Relaxed structures from a DFT study of Ag on Ti's site in TiSi2 (Fddd)

They can include metastable forms and reference structures, such as a clean host or a free molecule. Learned potentials proposed many of the starting structures, and made any amorphous part.

A periodic cell (AgSi64Ti31), relaxed in PBEsol:
96
Lattice="0 8.1787 -8.4994 0 -8.1787 -8.4994 -9.5211 8.1787 0" pbc="T T T"
Si -1.191 -0.683 -14.876
Ti -1.191 2.047 -14.876
Si -3.583 3.385 -14.877
Si -5.945 4.816 -14.876
Ti -8.335 6.154 -14.879
Si -8.321 8.887 -14.877
Si -2.39 1.341 -12.765
Si -4.762 2.758 -12.758
Ti -7.156 4.08 -12.756
Ti -2.389 4.087 -12.757
Si -4.768 5.423 -12.753
Si -7.135 6.848 -12.753
Ti -9.514 8.185 -12.757
Si -7.142 9.514 -12.758
Si -9.513 10.93 -12.765
Si -2.379 -1.324 -12.744
Si -9.514 5.414 -12.75
Si -1.202 -4.811 -10.605
Ti -1.192 -2.043 -10.626
Si -3.568 -0.7 -10.628
Si -5.952 0.696 -10.626
Si -1.202 0.725 -10.647
Ti -8.336 2.043 -10.614
Ti -3.567 2.043 -10.638
Si -5.952 3.373 -10.626
Si -1.181 3.367 -10.646
Si -8.331 4.799 -10.62
Si -3.573 4.798 -10.632
Ti -5.952 6.136 -10.626
Ti -1.19 6.135 -10.626
Si -8.331 7.473 -10.632
Si -3.573 7.473 -10.62
Si -5.952 8.899 -10.626
Ti -8.337 10.229 -10.638
Si -8.336 12.972 -10.628
Si -2.413 2.834 -8.554
Si -9.491 9.437 -8.554
Si -2.39 -5.427 -8.487
Ti -4.761 -4.083 -8.504
Si -2.379 -2.761 -8.509
Si -4.756 -1.339 -8.504
Ti -7.142 -0.003 -8.504
Ti -2.368 -0.013 -8.506
Si -9.513 1.341 -8.487
Si -4.768 1.356 -8.518
Si -7.141 2.757 -8.494
Ti -9.514 4.087 -8.495
Ti -4.747 4.08 -8.496
Ti -0.015 4.106 -8.506
Si -7.135 5.423 -8.499
Si -2.389 5.413 -8.502
Si -4.768 6.848 -8.499
Si -9.514 6.858 -8.502
Si -0.003 6.854 -8.508
Ti -7.156 8.191 -8.496
Ti -2.389 8.185 -8.495
Si -4.762 9.514 -8.494
Si -7.137 10.915 -8.518
Si -7.147 13.61 -8.504
Si -1.191 -3.403 -6.376
Ti -3.568 -2.061 -6.379
Si -1.192 -0.858 -6.376
Si -5.959 -0.723 -6.377
Si -3.668 0.631 -6.408
Ti -5.937 2.046 -6.376
Ag -1.19 2.047 -6.374
Si -8.32 3.385 -6.374
Si -5.959 4.816 -6.376
Si -1.191 4.952 -6.377
Ti -8.335 6.118 -6.373
Ti -3.568 6.154 -6.373
Si -5.945 7.456 -6.376
Si -3.583 8.886 -6.375
Ti -5.966 10.225 -6.376
Si -8.235 11.641 -6.408
Si -3.668 3.462 -6.344
Si -8.235 8.81 -6.345
Si -2.39 -1.321 -4.25
Ti -4.748 0.012 -4.256
Si -0.003 -2.761 -4.244
Ti -0.014 -0.013 -4.246
Si -2.414 1.257 -4.199
Si -4.768 2.736 -4.234
Ti -7.142 4.096 -4.249
Ti -2.368 4.106 -4.246
Si -4.756 5.432 -4.248
Si -7.148 6.84 -4.248
Ti -4.761 8.175 -4.249
Si -7.136 9.536 -4.234
Si -9.489 11.014 -4.198
Si -1.18 0.725 -2.106
Ti -3.567 2.05 -2.114
Si -5.952 3.397 -2.126
Si -3.568 4.793 -2.124
Ti -5.952 6.136 -2.127
Si -8.336 7.479 -2.124
